Relaxed structures from a DFT study of these cases:
- tetrakis(tert-butoxo)hafnium adsorbed on a full inhibitor layer of ethanol (bound by EtOH + OH* → C2H5O* + H2O; 5.9 per nm²) on amorphous HfO2 with 6.7 OH per nm²
- the reaction [C2H5O]* + Hf(OtBu)4 → OtBu* + [C2H5O]Hf(OtBu)3 (Hf(OtBu)4 = tetrakis(tert-butoxo)hafnium) at a full inhibitor layer of ethanol (bound by EtOH + OH* → C2H5O* + H2O; 5.9 per nm²) on amorphous HfO2 with 6.7 OH per nm²
- the reaction O-H* + Hf(OtBu)4 → O-Hf(OtBu)3* + tBuOH (Hf(OtBu)4 = tetrakis(tert-butoxo)hafnium) at a full inhibitor layer of ethanol (bound by EtOH + OH* → C2H5O* + H2O; 5.9 per nm²) on amorphous HfO2 with 6.7 OH per nm²
- tetrakis(tert-butoxo)hafnium adsorbed on a full inhibitor layer of ethanol (bound by EtOH + OH* → C2H5O* + H2O; 5.9 per nm²), less one molecule per cell, on amorphous HfO2 with 6.7 OH per nm²
- the reaction [C2H5O]* + Hf(OtBu)4 → OtBu* + [C2H5O]Hf(OtBu)3 (Hf(OtBu)4 = tetrakis(tert-butoxo)hafnium) at a full inhibitor layer of ethanol (bound by EtOH + OH* → C2H5O* + H2O; 5.9 per nm²), less one molecule per cell, on amorphous HfO2 with 6.7 OH per nm²
- the reaction O-H* + Hf(OtBu)4 → O-Hf(OtBu)3* + tBuOH (Hf(OtBu)4 = tetrakis(tert-butoxo)hafnium) at a full inhibitor layer of ethanol (bound by EtOH + OH* → C2H5O* + H2O; 5.9 per nm²), less one molecule per cell, on amorphous HfO2 with 6.7 OH per nm²

They can include metastable forms and reference structures, such as a clean host or a free molecule. Learned potentials proposed many of the starting structures, and made any amorphous part.

A slab (C30H78Hf29O67), relaxed in r2SCAN+rVV10 with the first 49 atoms held:
204
Lattice="11.0452 0 0 -0.3012 10.8186 0 0 0 35" pbc="T T F"
H 3.936 6.808 6
O 4.147 7.473 6.655
H 0.503 1.544 7.021
H 2.618 3.776 7.005
O 1.034 0.885 7.479
O 1.971 3.436 7.627
H 6.892 8.544 7.691
O 1.544 9.102 7.87
O 9.528 8.735 8.066
Hf 3.057 7.979 8.209
H 4.377 10.627 8.22
O 2.018 6.307 8.3
O 4.565 9.685 8.311
O 6.901 8.257 8.61
Hf -0.088 9.996 8.559
O 10.165 4.413 8.75
Hf 2.333 1.742 8.914
O 4.261 1.958 8.916
Hf 1.026 4.792 8.981
H 6.879 6.044 8.958
O 9.872 0.572 9.287
O 6.962 5.309 9.578
O 7.571 2.533 9.751
Hf 8.725 8.243 9.782
O 1.72 0.124 9.932
Hf 5.617 9.168 10.042
O 1.548 3.061 10.13
Hf 8.717 4.309 10.109
O 3.958 7.954 10.117
Hf 5.618 2.347 10.356
O 9.403 6.454 10.389
O 10.53 9.066 10.431
O 5.564 0.263 10.567
Hf 8.797 1.012 10.78
O 7.66 9.826 10.836
O 0.983 5.385 10.872
O 5.046 4.194 10.951
O 6.887 7.56 10.973
O 9.74 2.813 11.216
Hf 6.206 5.764 11.69
O 1.466 8.172 11.661
Hf 0.733 10.249 11.7
Hf -0.152 6.857 11.828
Hf 0.517 3.438 11.92
O 7.726 4.499 11.956
O 4.279 2.079 12.061
O 6.846 1.814 12.203
Hf 3.387 7.977 12.179
O 5.192 9.052 12.168
O 9.964 0.184 12.262
O 4.17 6.121 12.349
O 0.996 1.491 12.353
Hf 5.167 0.299 12.639
O 10.273 5.038 12.571
O 2.784 10.197 12.556
Hf 4.035 3.963 12.814
O 9.402 8.113 12.817
Hf 7.373 8.66 12.768
O 2.067 4.005 13.157
O 6.769 6.859 13.461
O 6.717 10.447 13.491
Hf 7.463 3.153 13.585
O 5.793 4.316 13.623
O 0.437 9.917 13.73
O 0.424 6.858 13.877
Hf 10.77 1.071 13.99
O -0.064 3.158 14.197
O 3.022 8.122 14.243
O 8.844 1.754 14.307
O 4.479 0.031 14.548
Hf 10.258 5.144 14.549
Hf 2.245 10.095 14.748
O 8.303 4.706 14.833
Hf 10.156 8.617 14.754
O 3.847 2.796 14.882
O 7.887 8.711 14.935
O 6.503 1.88 14.983
H 5.65 5.079 14.951
O 1.529 1.241 15.082
Hf 1.868 3.346 15.124
O 3.224 5.219 15.137
Hf 7.869 0.163 15.153
Hf 1.932 6.797 15.333
Hf 7.528 6.608 15.412
O 9.586 10.52 15.389
O 9.559 6.828 15.564
O 0.764 5.041 15.793
O 5.784 5.507 15.863
O 0.988 8.624 15.85
Hf 4.831 1.452 15.952
O 3.314 0.012 16.687
O 6.485 0.09 16.734
Hf 4.172 4.883 16.972
H 7.805 2.945 17.072
H 6.57 8.907 17.135
O 2.478 3.542 17.206
O 2.916 6.642 17.207
H 4.887 9.412 17.296
O 5.127 2.949 17.425
O 7.492 6.931 17.381
C 5.921 9.71 17.487
H 1.831 1.115 17.604
H 2.905 8.618 17.734
C 2.394 0.192 17.769
H 7.361 4.488 17.811
H 9.093 8.193 17.751
H 1.371 10.187 17.751
C 7.457 3.417 17.995
H 0.669 3.028 18.06
H 1.04 4.747 18.068
H 9.877 5.84 18.078
C 1.477 3.757 18.217
C 2.907 7.644 18.227
C 8.451 7.451 18.261
C 6.141 2.822 18.44
H 0.785 7.639 18.515
H 6.269 1.759 18.657
O 4.853 5.418 18.709
H 9.177 0.658 18.85
H 8.216 3.266 18.767
H 3.83 7.555 18.802
H 10.89 1.094 18.88
C 9.324 6.364 18.861
C 6.156 9.936 18.961
C 3.118 0.245 19.093
H 3.835 1.072 19.099
C 1.691 7.511 19.111
H 7.947 7.991 19.075
H 7.193 10.22 19.137
H 10.113 10.218 19.056
C 10.141 0.427 19.31
H 5.772 3.31 19.346
H 3.359 10.137 19.285
H 8.714 5.639 19.402
H 5.507 10.712 19.363
H 5.917 6.983 19.468
H 5.959 9.018 19.519
C 2.041 3.629 19.615
H 1.664 6.527 19.586
H 10.04 6.798 19.562
H 2.887 4.306 19.746
H 2.369 2.615 19.836
C 5.578 5.983 19.758
H 2.407 0.406 19.906
H 6.49 5.392 19.927
H 1.696 8.273 19.898
H 1.273 3.904 20.344
H 10.263 2.773 20.683
C 10.093 0.619 20.823
H 8.596 2.19 20.845
H 3.865 6.643 20.906
C 4.769 6.043 21.042
H 4.963 1.211 21.075
C 9.627 2.031 21.17
H 9.212 9.394 21.24
H 7.845 10.52 21.163
O 0.368 0.446 21.323
H 4.468 5.042 21.36
H 4.426 9.503 21.388
C 8.881 10.406 21.487
H 0.357 6.53 21.572
H 5.361 6.495 21.842
C 5.223 1.298 22.131
H 6.311 1.247 22.229
H 9.878 7.134 22.241
H 9.678 2.186 22.251
C 4.694 9.629 22.439
H 4.885 2.273 22.487
C 10.81 6.62 22.484
H 5.776 9.505 22.537
H 8.909 10.53 22.576
O 3.15 0.292 22.734
H 10.569 5.615 22.841
C 4.549 0.185 22.929
H 2.463 6.613 22.937
Hf 1.002 10.594 22.889
O 0.835 8.684 23.016
H 4.198 8.845 23.015
C 0.544 7.4 23.538
C 1.865 6.702 23.846
H 1.692 5.7 24.247
H -0.002 3.145 24.261
C 4.84 0.345 24.419
O 0.509 0.565 24.443
H 5.913 0.289 24.617
H 2.434 7.277 24.581
H 9.826 8.093 24.575
H 9.119 1.578 24.696
H 4.472 1.312 24.769
C 10.759 7.573 24.805
H 4.04 10.375 24.987
H 1.541 2.906 25.098
C 0.456 2.825 25.2
H 10.518 6.606 25.25
C 0.068 1.38 25.508
H 0.266 8.166 25.538
C 9.598 1.236 25.616
H 9.335 0.188 25.775
H 0.129 3.499 25.995
H 9.206 1.823 26.45
H 1.832 0.966 26.682
C 0.747 0.901 26.787
H 0.178 10.681 26.988
H 0.444 1.509 27.642

A slab (C30H78Hf29O67), relaxed in r2SCAN+rVV10 with the first 49 atoms held:
204
Lattice="11.0452 0 0 -0.3012 10.8186 0 0 0 35" pbc="T T F"
H 3.936 6.808 6
O 4.147 7.473 6.655
H 0.503 1.544 7.021
H 2.618 3.776 7.005
O 1.034 0.885 7.479
O 1.971 3.436 7.627
H 6.892 8.544 7.691
O 1.544 9.102 7.87
O 9.528 8.735 8.066
Hf 3.057 7.979 8.209
H 4.377 10.627 8.22
O 2.018 6.307 8.3
O 4.565 9.685 8.311
O 6.901 8.257 8.61
Hf -0.088 9.996 8.559
O 10.165 4.413 8.75
Hf 2.333 1.742 8.914
O 4.261 1.958 8.916
Hf 1.026 4.792 8.981
H 6.879 6.044 8.958
O 9.872 0.572 9.287
O 6.962 5.309 9.578
O 7.571 2.533 9.751
Hf 8.725 8.243 9.782
O 1.72 0.124 9.932
Hf 5.617 9.168 10.042
O 1.548 3.061 10.13
Hf 8.717 4.309 10.109
O 3.958 7.954 10.117
Hf 5.618 2.347 10.356
O 9.403 6.454 10.389
O 10.53 9.066 10.431
O 5.564 0.263 10.567
Hf 8.797 1.012 10.78
O 7.66 9.826 10.836
O 0.983 5.385 10.872
O 5.046 4.194 10.951
O 6.887 7.56 10.973
O 9.74 2.813 11.216
Hf 6.206 5.764 11.69
O 1.466 8.172 11.661
Hf 0.733 10.249 11.7
Hf -0.152 6.857 11.828
Hf 0.517 3.438 11.92
O 7.726 4.499 11.956
O 4.279 2.079 12.061
O 6.846 1.814 12.203
Hf 3.387 7.977 12.179
O 5.192 9.052 12.168
O 9.965 0.185 12.262
O 4.17 6.121 12.348
O 0.995 1.492 12.353
Hf 5.166 0.299 12.639
O 10.273 5.038 12.571
O 2.784 10.197 12.556
Hf 4.035 3.962 12.814
O 9.403 8.113 12.818
Hf 7.374 8.66 12.767
O 2.067 4.006 13.156
O 6.77 6.86 13.459
O 6.717 10.446 13.492
Hf 7.463 3.153 13.584
O 5.793 4.316 13.62
O 0.438 9.917 13.731
O 0.426 6.857 13.879
Hf 10.771 1.072 13.991
O -0.064 3.158 14.197
O 3.02 8.123 14.245
O 8.845 1.755 14.309
O 4.477 0.031 14.548
Hf 10.259 5.143 14.549
Hf 2.245 10.095 14.75
O 8.304 4.707 14.831
Hf 10.157 8.617 14.754
O 3.848 2.798 14.879
H 5.65 5.083 14.94
O 7.886 8.71 14.936
O 6.502 1.879 14.98
O 1.528 1.241 15.086
Hf 1.868 3.346 15.125
O 3.223 5.222 15.136
Hf 7.869 0.162 15.154
Hf 1.93 6.797 15.337
Hf 7.53 6.609 15.412
O 9.586 10.52 15.388
O 9.561 6.829 15.563
O 0.763 5.04 15.796
O 5.782 5.512 15.853
O 0.988 8.626 15.852
Hf 4.831 1.453 15.95
O 3.319 0.014 16.691
O 6.488 0.09 16.736
Hf 4.177 4.886 16.967
H 7.803 2.907 17.051
H 6.544 8.898 17.123
O 2.484 3.54 17.203
O 2.904 6.633 17.219
H 4.881 9.442 17.348
O 5.127 2.951 17.423
O 7.498 6.916 17.384
C 5.927 9.715 17.5
H 1.849 1.118 17.626
H 2.946 8.61 17.74
C 2.412 0.194 17.785
H 7.374 4.463 17.765
H 9.098 8.165 17.789
H 1.389 10.189 17.774
C 7.465 3.396 17.968
H 9.887 5.79 17.972
H 0.699 3.021 18.103
H 1.052 4.745 18.074
C 1.501 3.761 18.23
C 2.898 7.638 18.236
C 8.47 7.394 18.272
C 6.147 2.821 18.431
H 0.768 7.691 18.457
H 6.264 1.759 18.657
H 8.228 3.254 18.738
O 4.885 5.429 18.689
C 9.361 6.28 18.795
H 3.799 7.518 18.841
H 9.163 0.829 18.853
H 10.917 1.05 18.888
C 6.228 9.932 18.963
C 3.153 0.246 19.1
H 3.864 1.079 19.103
C 1.652 7.559 19.085
H 7.978 7.885 19.123
H 7.278 10.182 19.1
H 9.933 10.249 19.088
C 10.089 0.488 19.323
H 5.792 3.323 19.335
H 8.768 5.533 19.325
H 3.407 10.141 19.277
H 5.618 10.728 19.392
H 10.101 6.679 19.489
H 5.864 7.03 19.488
H 6.023 9.021 19.529
C 2.099 3.663 19.617
H 1.583 6.595 19.596
H 2.952 4.339 19.711
C 5.62 5.99 19.732
H 6.583 5.468 19.818
H 1.655 8.354 19.838
H 2.455 0.39 19.927
H 2.429 2.653 19.854
H 1.354 3.962 20.359
H 10.499 2.819 20.629
C 10.056 0.711 20.831
H 8.777 2.466 20.849
H 3.918 6.44 20.988
C 4.874 5.915 21.052
H 7.998 0.094 21.173
H 4.915 1.249 21.186
C 9.787 2.18 21.153
O 0.289 0.361 21.348
H 4.674 4.877 21.327
H 8.879 9.596 21.266
H 4.414 9.538 21.387
H 10.561 7.465 21.501
C 8.703 10.648 21.502
H 5.465 6.376 21.848
H 1.965 7.137 22.057
H 9.888 2.351 22.227
C 5.112 1.314 22.258
H 6.193 1.316 22.416
H 10.155 6.023 22.448
C 4.666 9.629 22.445
C 10.305 7.104 22.498
H 4.704 2.258 22.625
H 5.751 9.544 22.55
H 8.749 10.775 22.589
O 3.064 0.205 22.761
H 9.367 7.573 22.803
C 4.459 0.143 22.987
H 1.592 5.716 23.046
H 4.197 8.802 22.982
Hf 0.878 10.706 23.005
C 1.685 6.804 23.058
O 0.555 8.868 23.439
C 0.374 7.464 23.475
H 2.484 7.077 23.75
O 0.447 0.972 24.416
C 4.711 0.243 24.49
H 8.957 1.715 24.591
H 5.779 0.18 24.714
H 10.017 3.118 24.795
H 4.331 1.191 24.874
C -0.002 7.067 24.899
H -0.155 5.989 24.972
H 3.899 10.246 25.008
H 10.124 7.571 25.201
C 9.648 2.211 25.276
C 10.813 1.285 25.617
H 0.793 7.352 25.591
H 9.317 10.305 25.55
H 1.139 2.888 26.081
H 9.098 2.493 26.176
C 10.002 10.806 26.238
H -0.209 10.131 26.439
C 0.753 1.982 26.551
H 1.594 1.322 26.77
H 9.776 0.18 27.175
H 0.271 2.256 27.492

A slab (C30H78Hf29O67), relaxed in r2SCAN+rVV10 with the first 49 atoms held:
204
Lattice="11.0452 0 0 -0.3012 10.8186 0 0 0 35" pbc="T T F"
H 3.936 6.808 6
O 4.147 7.473 6.655
H 0.503 1.544 7.021
H 2.618 3.776 7.005
O 1.034 0.885 7.479
O 1.971 3.436 7.627
H 6.892 8.544 7.691
O 1.544 9.102 7.87
O 9.528 8.735 8.066
Hf 3.057 7.979 8.209
H 4.377 10.627 8.22
O 2.018 6.307 8.3
O 4.565 9.685 8.311
O 6.901 8.257 8.61
Hf -0.088 9.996 8.559
O 10.165 4.413 8.75
Hf 2.333 1.742 8.914
O 4.261 1.958 8.916
Hf 1.026 4.792 8.981
H 6.879 6.044 8.958
O 9.872 0.572 9.287
O 6.962 5.309 9.578
O 7.571 2.533 9.751
Hf 8.725 8.243 9.782
O 1.72 0.124 9.932
Hf 5.617 9.168 10.042
O 1.548 3.061 10.13
Hf 8.717 4.309 10.109
O 3.958 7.954 10.117
Hf 5.618 2.347 10.356
O 9.403 6.454 10.389
O 10.53 9.066 10.431
O 5.564 0.263 10.567
Hf 8.797 1.012 10.78
O 7.66 9.826 10.836
O 0.983 5.385 10.872
O 5.046 4.194 10.951
O 6.887 7.56 10.973
O 9.74 2.813 11.216
Hf 6.206 5.764 11.69
O 1.466 8.172 11.661
Hf 0.733 10.249 11.7
Hf -0.152 6.857 11.828
Hf 0.517 3.438 11.92
O 7.726 4.499 11.956
O 4.279 2.079 12.061
O 6.846 1.814 12.203
Hf 3.387 7.977 12.179
O 5.192 9.052 12.168
O 9.967 0.185 12.26
O 4.17 6.122 12.35
O 0.997 1.493 12.353
Hf 5.17 0.3 12.639
O 10.272 5.038 12.572
O 2.785 10.198 12.559
Hf 4.036 3.96 12.815
O 9.401 8.114 12.818
Hf 7.373 8.66 12.768
O 2.067 4.012 13.157
O 6.768 6.859 13.461
O 6.72 10.448 13.49
Hf 7.462 3.155 13.585
O 5.792 4.318 13.624
O 0.438 9.917 13.73
O 0.421 6.859 13.877
Hf 10.773 1.071 13.99
O -0.063 3.158 14.199
O 3.023 8.122 14.243
O 8.845 1.755 14.303
O 4.484 0.031 14.548
Hf 10.256 5.144 14.549
Hf 2.25 10.095 14.744
O 8.301 4.705 14.835
Hf 10.156 8.616 14.753
O 3.845 2.792 14.87
O 7.885 8.712 14.937
O 6.504 1.882 14.983
H 5.64 5.082 14.964
O 1.532 1.24 15.08
Hf 1.869 3.349 15.123
O 3.223 5.217 15.148
Hf 7.87 0.166 15.152
Hf 1.93 6.797 15.332
Hf 7.524 6.608 15.414
O 9.586 10.521 15.388
O 9.556 6.828 15.565
O 0.762 5.043 15.792
O 0.987 8.623 15.848
O 5.776 5.512 15.874
Hf 4.83 1.457 15.951
O 3.326 0.008 16.689
O 6.49 0.102 16.74
Hf 4.162 4.893 16.989
H 7.8 2.97 17.094
O 2.473 3.542 17.21
O 2.907 6.652 17.209
H 6.676 8.959 17.204
H 4.958 9.345 17.237
O 5.121 2.961 17.422
O 7.488 6.934 17.383
H 1.799 1.098 17.54
C 5.952 9.72 17.496
C 2.372 0.189 17.74
H 9.107 8.178 17.731
H 2.918 8.626 17.749
H 1.364 10.172 17.704
H 7.355 4.502 17.851
C 7.446 3.429 18.021
H 0.926 4.632 18.034
H 0.73 2.881 18.094
C 1.458 3.695 18.218
H 9.84 5.831 18.157
C 2.865 7.649 18.233
C 8.441 7.471 18.257
C 6.125 2.831 18.446
H 0.732 7.692 18.396
H 6.252 1.767 18.659
O 4.836 5.43 18.728
H 9.032 10.66 18.744
H 10.835 0.77 18.846
H 8.196 3.263 18.8
C 9.283 6.391 18.913
H 3.752 7.532 18.858
C 1.598 7.535 19.044
H 7.934 8.053 19.04
H 10.562 9.83 19.05
C 6.054 9.983 18.98
C 3.032 0.273 19.093
H 3.764 1.086 19.112
H 7.041 10.369 19.236
H 5.745 3.314 19.35
H 5.309 10.701 19.314
C 9.991 10.736 19.26
H 3.239 10.162 19.355
H 8.649 5.695 19.464
H 1.516 6.547 19.502
H 5.922 6.989 19.468
H 5.896 9.056 19.536
C 2.027 3.677 19.62
H 9.998 6.833 19.61
H 2.528 2.738 19.848
H 2.744 4.49 19.752
C 5.558 6.003 19.776
H 1.575 8.284 19.842
H 2.283 0.479 19.86
H 6.454 5.395 19.969
H 1.217 3.817 20.341
H 8.329 1.332 20.603
H 9.855 2.236 20.657
C 10.109 0.095 20.762
H 3.86 6.741 20.909
H 5.101 1.412 20.996
H 8.108 9.566 20.993
C 9.323 1.37 21.057
C 4.74 6.109 21.052
H 9.692 8.795 21.172
O 0.352 0.227 21.348
H 4.401 5.124 21.38
C 9.118 9.7 21.382
H 4.899 9.795 21.629
H 5.347 6.546 21.85
H 1.701 6.186 21.865
C 5.156 1.699 22.047
H -0.043 6.476 21.977
H 9.205 1.502 22.135
H 4.581 2.617 22.182
H 6.201 1.897 22.297
H 9.05 9.825 22.468
O 3.221 0.414 22.576
C 0.855 6.238 22.552
C 5.011 10.09 22.674
Hf 1.164 10.478 22.831
C 4.584 0.589 22.923
H 6.078 10.18 22.896
H 0.724 5.257 23.014
O 1.234 8.559 22.968
H 4.589 9.301 23.302
C 1.103 7.303 23.613
H 10.736 2.665 23.688
H 3.238 6.988 23.657
H 10.052 7.595 24.043
C 4.66 0.978 24.396
C 2.402 7.015 24.359
O 0.704 0.347 24.453
H 1.247 2.936 24.491
H 9.166 0.889 24.554
H 4.115 1.91 24.565
C -0.07 7.38 24.585
H 5.695 1.118 24.715
C 0.199 2.673 24.655
H 2.35 6.054 24.875
H 4.209 0.198 25.015
H 10.85 6.438 25.122
H 2.591 7.797 25.099
C 0.102 1.298 25.312
H 10.787 3.442 25.281
H 0.097 8.178 25.312
C 9.689 0.897 25.513
H 9.33 10.715 25.945
H 9.178 1.595 26.18
H 1.905 1.537 26.474
C 0.857 1.278 26.637
H 0.813 0.281 27.078
H 0.427 1.991 27.343

A slab (C14H42Hf28O63), relaxed in r2SCAN+rVV10 with the first 49 atoms held:
147
Lattice="11.0452 0 0 -0.3012 10.8186 0 0 0 30" pbc="T T F"
H 3.936 6.808 6
O 4.147 7.473 6.655
H 0.503 1.544 7.021
H 2.618 3.776 7.005
O 1.034 0.885 7.479
O 1.971 3.436 7.627
H 6.892 8.544 7.691
O 1.544 9.102 7.87
O 9.528 8.735 8.066
Hf 3.057 7.979 8.209
H 4.377 10.627 8.22
O 2.018 6.307 8.3
O 4.565 9.685 8.312
O 6.901 8.257 8.61
Hf -0.088 9.996 8.559
O 10.165 4.413 8.75
Hf 2.333 1.742 8.914
O 4.261 1.958 8.916
Hf 1.026 4.792 8.981
H 6.879 6.044 8.958
O 9.872 0.572 9.287
O 6.962 5.309 9.578
O 7.571 2.533 9.751
Hf 8.725 8.243 9.782
O 1.72 0.124 9.932
Hf 5.617 9.168 10.042
O 1.548 3.061 10.13
Hf 8.717 4.309 10.109
O 3.958 7.954 10.117
Hf 5.618 2.347 10.356
O 9.403 6.454 10.389
O 10.53 9.066 10.431
O 5.564 0.263 10.567
Hf 8.797 1.012 10.78
O 7.66 9.826 10.836
O 0.983 5.385 10.872
O 5.046 4.194 10.951
O 6.887 7.56 10.973
O 9.74 2.813 11.216
Hf 6.206 5.764 11.69
O 1.466 8.172 11.661
Hf 0.733 10.249 11.7
Hf -0.152 6.857 11.828
Hf 0.517 3.438 11.92
O 7.726 4.499 11.956
O 4.279 2.079 12.061
O 6.846 1.814 12.203
Hf 3.387 7.977 12.179
O 5.192 9.052 12.168
O 9.965 0.184 12.262
O 4.171 6.12 12.349
O 0.999 1.488 12.352
Hf 5.172 0.302 12.646
O 10.268 5.035 12.565
O 2.786 10.195 12.565
Hf 4.04 3.965 12.812
O 9.399 8.118 12.812
Hf 7.369 8.658 12.767
O 2.073 3.995 13.152
O 6.767 6.858 13.467
O 6.718 10.445 13.483
Hf 7.452 3.152 13.59
O 5.788 4.319 13.635
O 0.442 9.914 13.729
O 0.414 6.855 13.87
Hf 10.773 1.069 13.985
O -0.065 3.151 14.18
O 3.016 8.115 14.243
O 8.846 1.758 14.312
Hf 10.239 5.134 14.54
O 4.483 0.023 14.559
Hf 10.155 8.615 14.743
Hf 2.25 10.087 14.755
O 6.479 1.854 14.942
O 3.846 2.787 14.918
O 8.285 4.7 14.85
O 7.881 8.719 14.943
H 5.628 5.106 14.992
Hf 7.884 0.158 15.144
O 1.528 1.229 15.093
Hf 1.861 3.334 15.115
O 3.214 5.214 15.133
Hf 1.915 6.788 15.322
Hf 7.514 6.619 15.431
O 9.594 10.518 15.382
O 9.544 6.823 15.531
O 0.749 5.03 15.773
O 0.979 8.618 15.845
O 5.761 5.531 15.902
Hf 4.844 1.439 15.967
O 3.052 10.804 16.713
O 6.601 0.178 16.797
Hf 4.121 4.87 16.978
O 2.436 3.525 17.196
O 2.835 6.606 17.215
H 7.79 3.029 17.275
O 5.099 2.954 17.438
O 7.558 6.953 17.413
H 1.93 1.097 17.712
H 6.614 9.152 17.707
C 2.476 0.157 17.829
H 9.023 8.345 17.841
H 2.843 8.564 17.788
H 1.433 10.169 17.813
H 9.539 6.67 17.907
H 8.695 10.56 17.947
H 0.664 2.84 17.993
H 0.872 4.591 18.024
H 7.25 4.553 17.993
C 6.556 10.214 17.972
C 8.699 7.336 18.147
C 7.366 3.482 18.175
C 1.393 3.642 18.176
H 0.608 7.626 18.349
C 2.756 7.582 18.255
C 6.037 2.844 18.52
C 7.845 10.677 18.628
H 6.169 1.782 18.746
O 4.725 5.398 18.741
H 5.711 10.337 18.658
H 8.087 0.91 18.911
H 3.61 7.444 18.916
H 8.072 3.346 19
C 1.456 7.472 19.019
C 3.245 0.151 19.134
H 3.964 0.975 19.164
H 3.489 10.034 19.267
H 5.595 3.315 19.401
H 1.361 6.491 19.492
H 8.061 10.09 19.522
C 1.937 3.546 19.582
H 5.585 7.034 19.611
C 8.485 7.315 19.648
H 2.455 2.602 19.747
H 2.641 4.357 19.772
C 5.354 5.986 19.838
H 1.415 8.234 19.803
H 7.63 7.925 19.944
H 2.563 0.272 19.979
H 6.318 5.49 20.001
H 8.313 6.297 19.999
H 9.376 7.702 20.15
H 1.118 3.625 20.301
H 3.551 6.381 20.977
C 4.518 5.888 21.102
H 4.335 4.844 21.367
H 5.041 6.364 21.934

A slab (C14H42Hf28O63), relaxed in r2SCAN+rVV10 with the first 49 atoms held:
147
Lattice="11.0452 0 0 -0.3012 10.8186 0 0 0 30" pbc="T T F"
H 3.936 6.808 6
O 4.147 7.473 6.655
H 0.503 1.544 7.021
H 2.618 3.776 7.005
O 1.034 0.885 7.479
O 1.971 3.436 7.627
H 6.892 8.544 7.691
O 1.544 9.102 7.87
O 9.528 8.735 8.066
Hf 3.057 7.979 8.209
H 4.377 10.627 8.22
O 2.018 6.307 8.3
O 4.565 9.685 8.312
O 6.901 8.257 8.61
Hf -0.088 9.996 8.559
O 10.165 4.413 8.75
Hf 2.333 1.742 8.914
O 4.261 1.958 8.916
Hf 1.026 4.792 8.981
H 6.879 6.044 8.958
O 9.872 0.572 9.287
O 6.962 5.309 9.578
O 7.571 2.533 9.751
Hf 8.725 8.243 9.782
O 1.72 0.124 9.932
Hf 5.617 9.168 10.042
O 1.548 3.061 10.13
Hf 8.717 4.309 10.109
O 3.958 7.954 10.117
Hf 5.618 2.347 10.356
O 9.403 6.454 10.389
O 10.53 9.066 10.431
O 5.564 0.263 10.567
Hf 8.797 1.012 10.78
O 7.66 9.826 10.836
O 0.983 5.385 10.872
O 5.046 4.194 10.951
O 6.887 7.56 10.973
O 9.74 2.813 11.216
Hf 6.206 5.764 11.69
O 1.466 8.172 11.661
Hf 0.733 10.249 11.7
Hf -0.152 6.857 11.828
Hf 0.517 3.438 11.92
O 7.726 4.499 11.956
O 4.279 2.079 12.061
O 6.846 1.814 12.203
Hf 3.387 7.977 12.179
O 5.192 9.052 12.168
O 9.967 0.185 12.263
O 4.171 6.121 12.35
O 0.999 1.492 12.354
Hf 5.175 0.303 12.645
O 10.272 5.036 12.573
O 2.785 10.196 12.565
Hf 4.038 3.959 12.816
O 9.398 8.115 12.813
Hf 7.369 8.659 12.765
O 2.069 4.005 13.154
O 6.762 6.862 13.466
O 6.722 10.447 13.48
Hf 7.456 3.155 13.588
O 5.79 4.321 13.633
O 0.441 9.914 13.728
O 0.409 6.864 13.878
Hf 10.778 1.07 13.988
O -0.061 3.156 14.198
O 3.015 8.112 14.241
O 8.851 1.762 14.311
O 4.489 0.014 14.556
Hf 10.245 5.144 14.55
Hf 10.154 8.614 14.744
O 8.291 4.706 14.849
Hf 2.253 10.086 14.752
O 6.48 1.856 14.933
O 3.844 2.781 14.881
O 7.886 8.72 14.936
H 5.631 5.09 14.987
Hf 7.886 0.163 15.14
O 1.535 1.227 15.089
Hf 1.86 3.341 15.121
O 3.206 5.206 15.149
Hf 1.917 6.795 15.334
Hf 7.513 6.622 15.424
O 9.597 10.521 15.384
O 9.543 6.829 15.56
O 0.751 5.047 15.792
O 0.984 8.626 15.847
O 5.762 5.522 15.897
Hf 4.84 1.446 15.95
O 3.064 10.801 16.71
O 6.603 0.182 16.788
Hf 4.133 4.882 16.984
O 2.473 3.501 17.176
O 2.875 6.641 17.213
H 7.819 3.121 17.309
O 5.12 2.956 17.416
O 7.479 6.96 17.395
H 1.872 1.057 17.627
H 0.177 2.167 17.621
H 10.734 3.874 17.639
H 6.59 9.155 17.698
C 2.471 0.164 17.809
H 2.975 8.583 17.841
H 1.478 10.135 17.838
H 8.696 10.521 17.93
H 9.399 6.584 18.049
H 8.963 8.281 17.959
C 6.55 10.218 17.963
H 7.208 4.597 18.071
C 0.249 3.109 18.174
C 7.357 3.524 18.215
C 8.57 7.285 18.221
H 0.641 7.782 18.225
C 2.786 7.598 18.272
C 1.695 3.529 18.378
C 6.046 2.827 18.504
C 7.851 10.661 18.612
H 6.211 1.762 18.683
H 5.71 10.355 18.652
H 1.721 4.543 18.792
O 4.627 5.307 18.811
H 8.115 0.898 18.885
C 1.431 7.561 18.945
H 3.581 7.386 18.986
C 3.218 0.291 19.121
H 3.9 1.147 19.1
H 2.185 2.869 19.101
H 10.821 2.953 19.147
H 8.048 3.379 19.051
H 3.498 10.211 19.336
H 5.575 3.24 19.399
H 1.236 6.583 19.39
H 8.056 10.077 19.511
C 8.195 7.256 19.69
H 1.388 8.31 19.741
H 2.515 0.446 19.943
H 7.342 7.907 19.891
H 7.923 6.244 19.993
C 5.012 5.69 20.092
H 5.216 6.769 20.117
H 5.959 5.195 20.348
H 9.038 7.584 20.304
H 3.014 5.84 20.904
H 3.77 4.256 21.119
C 3.955 5.332 21.121
H 4.282 5.625 22.121
